Relaxed crystal structures

Mg2Al2Te2Se3 (P-3m1), relaxed in r2SCAN:
{"group": "P-3m1", "cell": {"a": 4.056, "c": 16.882}, "sites": [["Mg", "2d", "1/3", "2/3", 0.0929], ["Al", "2d", "1/3", "2/3", 0.6906], ["Te", "2d", "1/3", "2/3", 0.3837], ["Se", "1a", 0, 0, 0], ["Se", "2d", "1/3", "2/3", 0.8269]]}

MgAlH5 (C2221), relaxed in r2SCAN:
{"group": "C222_1", "cell": {"a": 4.522, "b": 12.959, "c": 4.247}, "sites": [["Mg", "4b", 0, 0.1797, 0.25], ["Al", "4b", 0, 0.4083, 0.25], ["H", "4a", 0.6573, 0, 0], ["H", "8c", 0.1551, 0.3051, 0.0293], ["H", "8c", 0.1962, 0.094, 0.9734]]}

MgGaAlS4 (I-4), relaxed in r2SCAN:
{"group": "I-4", "cell": {"a": 5.52, "c": 10.179}, "sites": [["Mg", "2a", 0, 0, 0], ["Ga", "2b", 0, 0, 0.5], ["Al", "2c", 0, 0.5, 0.25], ["S", "8g", 0.2314, 0.242, 0.3676]]}

Mg2Al2Se3S2 (P-3m1), relaxed in r2SCAN:
{"group": "P-3m1", "cell": {"a": 3.828, "c": 15.974}, "sites": [["Mg", "2d", "1/3", "2/3", 0.1005], ["Al", "2d", "1/3", "2/3", 0.6815], ["Se", "1a", 0, 0, 0], ["Se", "2d", "1/3", "2/3", 0.3857], ["S", "2d", "1/3", "2/3", 0.8171]]}

MgGaAlTe4 (I-4), relaxed in r2SCAN:
{"group": "I-4", "cell": {"a": 6.234, "c": 11.799}, "sites": [["Mg", "2a", 0, 0, 0], ["Ga", "2b", 0, 0, 0.5], ["Al", "2c", 0, 0.5, 0.25], ["Te", "8g", 0.2313, 0.2446, 0.6357]]}
